Relaxed structures from a DFT study of the reaction SiHCl3(g) + H* → SiHCl2* + HCl(g) (exchange with a surface group; the two bonds swap partners) at a surface Si atom at a step's edge on H-covered Si(001)-2×1 with unrebonded SB steps

They can include metastable forms and reference structures, such as a clean host or a free molecule. Learned potentials proposed many of the starting structures, and made any amorphous part.

A slab (Cl2H100Si205), relaxed in r2SCAN+rVV10 with the first 128 atoms held:
307
Lattice="15.3748 0 0 0 30.7495 0 0 0 27.5" pbc="T T F"
H 1.922 0.789 6
H 5.766 0.789 6
H 9.609 0.789 6
H 13.453 0.789 6
H 1.922 3.055 6
H 5.766 3.055 6
H 9.609 3.055 6
H 13.453 3.055 6
H 1.922 4.633 6
H 5.766 4.633 6
H 9.609 4.633 6
H 13.453 4.633 6
H 1.922 6.899 6
H 5.766 6.899 6
H 9.609 6.899 6
H 13.453 6.899 6
H 1.922 8.476 6
H 5.766 8.476 6
H 9.609 8.476 6
H 13.453 8.476 6
H 1.922 10.742 6
H 5.766 10.742 6
H 9.609 10.742 6
H 13.453 10.742 6
H 1.922 12.32 6
H 5.766 12.32 6
H 9.609 12.32 6
H 13.453 12.32 6
H 1.922 14.586 6
H 5.766 14.586 6
H 9.609 14.586 6
H 13.453 14.586 6
H 1.922 16.164 6
H 5.766 16.164 6
H 9.609 16.164 6
H 13.453 16.164 6
H 1.922 18.43 6
H 5.766 18.43 6
H 9.609 18.43 6
H 13.453 18.43 6
H 1.922 20.007 6
H 5.766 20.007 6
H 9.609 20.007 6
H 13.453 20.007 6
H 1.922 22.273 6
H 5.766 22.273 6
H 9.609 22.273 6
H 13.453 22.273 6
H 1.922 23.851 6
H 5.766 23.851 6
H 9.609 23.851 6
H 13.453 23.851 6
H 1.922 26.117 6
H 5.766 26.117 6
H 9.609 26.117 6
H 13.453 26.117 6
H 1.922 27.695 6
H 5.766 27.695 6
H 9.609 27.695 6
H 13.453 27.695 6
H 1.922 29.961 6
H 5.766 29.961 6
H 9.609 29.961 6
H 13.453 29.961 6
Si 1.922 1.922 6.968
Si 5.766 1.922 6.968
Si 9.609 1.922 6.968
Si 13.453 1.922 6.968
Si 1.922 5.766 6.968
Si 5.766 5.766 6.968
Si 9.609 5.766 6.968
Si 13.453 5.766 6.968
Si 1.922 9.609 6.968
Si 5.766 9.609 6.968
Si 9.609 9.609 6.968
Si 13.453 9.609 6.968
Si 1.922 13.453 6.968
Si 5.766 13.453 6.968
Si 9.609 13.453 6.968
Si 13.453 13.453 6.968
Si 1.922 17.297 6.968
Si 5.766 17.297 6.968
Si 9.609 17.297 6.968
Si 13.453 17.297 6.968
Si 1.922 21.14 6.968
Si 5.766 21.14 6.968
Si 9.609 21.14 6.968
Si 13.453 21.14 6.968
Si 1.922 24.984 6.968
Si 5.766 24.984 6.968
Si 9.609 24.984 6.968
Si 13.453 24.984 6.968
Si 1.922 28.828 6.968
Si 5.766 28.828 6.968
Si 9.609 28.828 6.968
Si 13.453 28.828 6.968
Si 0 1.922 8.327
Si 3.844 1.922 8.327
Si 7.687 1.922 8.327
Si 11.531 1.922 8.327
Si 0 5.766 8.327
Si 3.844 5.766 8.327
Si 7.687 5.766 8.327
Si 11.531 5.766 8.327
Si 0 9.609 8.327
Si 3.844 9.609 8.327
Si 7.687 9.609 8.327
Si 11.531 9.609 8.327
Si 0 13.453 8.327
Si 3.844 13.453 8.327
Si 7.687 13.453 8.327
Si 11.531 13.453 8.327
Si 0 17.297 8.327
Si 3.844 17.297 8.327
Si 7.687 17.297 8.327
Si 11.531 17.297 8.327
Si 0 21.14 8.327
Si 3.844 21.14 8.327
Si 7.687 21.14 8.327
Si 11.531 21.14 8.327
Si 0 24.984 8.327
Si 3.844 24.984 8.327
Si 7.687 24.984 8.327
Si 11.531 24.984 8.327
Si 0 28.828 8.327
Si 3.844 28.828 8.327
Si 7.687 28.828 8.327
Si 11.531 28.828 8.327
Si 0 0.002 9.624
Si 3.843 0.001 9.624
Si 7.688 0.001 9.624
Si 11.531 0.002 9.624
Si 0 7.685 9.622
Si 3.843 7.685 9.623
Si 7.687 7.685 9.625
Si 11.535 7.685 9.621
Si 0 3.842 9.743
Si 3.839 3.841 9.74
Si 7.688 3.841 9.742
Si 11.535 3.841 9.741
Si 3.866 11.514 9.723
Si 7.669 11.513 9.724
Si 11.541 11.516 9.723
Si 15.356 11.513 9.715
Si 3.866 15.371 9.689
Si 7.668 15.367 9.697
Si 11.538 15.367 9.696
Si 15.352 15.375 9.68
Si 3.876 19.221 9.679
Si 7.653 19.22 9.679
Si 11.572 19.222 9.676
Si 15.344 19.22 9.681
Si 3.864 23.066 9.686
Si 7.668 23.066 9.686
Si 11.553 23.066 9.685
Si 15.356 23.066 9.686
Si 3.861 26.924 9.714
Si 7.67 26.924 9.713
Si 11.549 26.924 9.713
Si 15.359 26.924 9.714
Si 1.922 0.02 10.932
Si 5.765 0.004 10.932
Si 9.609 0.018 10.931
Si 13.453 0.007 10.932
Si 1.921 7.665 10.928
Si 5.763 7.678 10.933
Si 9.615 7.656 10.925
Si 13.454 7.681 10.931
Si 9.616 19.228 10.939
Si 1.917 15.337 10.985
Si 9.599 15.303 11.029
Si 1.923 19.222 10.954
Si 1.923 23.112 10.994
Si 9.611 23.114 10.99
Si 9.61 26.996 11.049
Si 5.761 3.833 11.14
Si 9.615 3.831 11.142
Si 13.454 3.842 11.149
Si 1.921 11.444 11.053
Si 9.602 11.434 11.075
Si 13.45 11.52 11.142
Si 5.766 15.377 11.114
Si 13.452 15.396 11.091
Si 5.763 19.225 11.119
Si 13.457 19.227 11.121
Si 5.765 23.055 11.098
Si 13.455 23.056 11.098
Si 5.765 26.921 11.139
Si 13.454 26.922 11.139
Si 1.922 26.995 11.052
Si 1.92 3.841 11.15
Si 5.771 11.509 11.163
Si 9.622 17.301 12.249
Si 1.909 13.396 12.317
Si 1.924 17.29 12.267
Si 1.924 21.154 12.268
Si 9.612 21.157 12.263
Si 1.923 25.056 12.334
Si 9.611 25.059 12.33
Si 1.922 1.83 12.416
Si 5.765 1.822 12.409
Si 9.61 1.827 12.414
Si 13.453 1.825 12.411
Si 5.756 5.844 12.394
Si 9.621 5.837 12.399
Si 1.919 5.852 12.411
Si 13.455 5.86 12.408
Si 1.922 9.484 12.396
Si 5.767 9.486 12.428
Si 9.612 9.465 12.403
Si 13.452 9.501 12.408
Si 9.604 13.349 12.406
Si 1.922 28.949 12.399
Si 5.765 28.934 12.408
Si 9.609 28.948 12.4
Si 13.453 28.936 12.407
Si 5.753 13.473 12.532
Si 13.454 13.496 12.484
Si 5.759 17.304 12.514
Si 13.459 17.306 12.514
Si 5.766 21.148 12.52
Si 13.456 21.15 12.52
Si 5.766 24.96 12.494
Si 13.456 24.96 12.494
Si -0.001 1.21 13.629
Si 3.844 1.21 13.628
Si 7.687 1.211 13.627
Si 11.532 1.209 13.628
Si 7.688 6.423 13.598
Si 0 6.475 13.626
Si 3.843 6.462 13.622
Si 11.533 6.466 13.625
Si 7.696 8.819 13.606
Si 0.001 8.887 13.622
Si 3.834 8.871 13.627
Si 11.535 8.877 13.627
Si 0.001 29.548 13.624
Si 3.843 29.548 13.624
Si 7.688 29.548 13.624
Si 11.531 29.548 13.624
Si 11.428 17.323 13.749
Si 7.805 17.377 13.72
Si 0.067 13.49 13.761
Si 3.737 13.481 13.769
Si 7.737 13.537 13.843
Si 11.489 13.495 13.791
Si 0.112 17.304 13.759
Si 3.733 17.3 13.764
Si 0.112 21.144 13.761
Si 3.734 21.143 13.761
Si 7.801 21.173 13.756
Si 11.423 21.155 13.757
Si 0.073 24.961 13.768
Si 3.774 24.96 13.768
Si 7.76 24.978 13.764
Si 11.463 24.968 13.764
H 0.083 12.268 14.626
H 3.656 12.258 14.62
H 0.089 26.179 14.638
H 3.757 26.177 14.639
H 7.777 26.206 14.621
H 11.445 26.188 14.631
H 11.55 12.296 14.676
H 3.848 1.738 15.024
H 7.685 1.74 15.023
H 11.534 1.738 15.024
H 15.372 1.739 15.025
H 3.846 5.929 15.017
H 7.687 5.903 14.997
H 11.533 5.931 15.019
H 15.373 5.946 15.022
H 7.733 9.254 15.022
H 0.01 9.417 15.017
H 3.79 9.382 15.026
H 11.54 9.4 15.024
Si 0.708 15.394 14.996
Si 3.119 15.392 15
Si 10.83 15.42 14.989
Si 8.423 15.505 14.958
Si 0.718 19.224 14.978
Si 3.125 19.223 14.979
Si 10.818 19.238 14.975
Si 8.412 19.263 14.973
Si 0.718 23.054 14.996
Si 3.129 23.053 14.996
Si 8.406 23.078 14.994
Si 10.817 23.064 14.994
H 0.008 29.018 15.019
H 3.835 29.018 15.019
H 7.695 29.02 15.019
H 11.524 29.018 15.019
Si 7.625 12.322 15.862
Cl 5.95 11.139 16.045
Cl 9.327 11.24 16.27
H 7.889 15.556 16.35
H 0.166 15.412 16.386
H 3.658 15.404 16.392
H 11.344 15.452 16.39
H 0.181 19.222 16.371
H 3.662 19.222 16.373
H 7.865 19.232 16.362
H 11.356 19.231 16.367
H 0.181 23.034 16.389
H 3.665 23.034 16.389
H 7.868 23.046 16.386
H 11.354 23.041 16.386
H 7.509 13.279 16.981
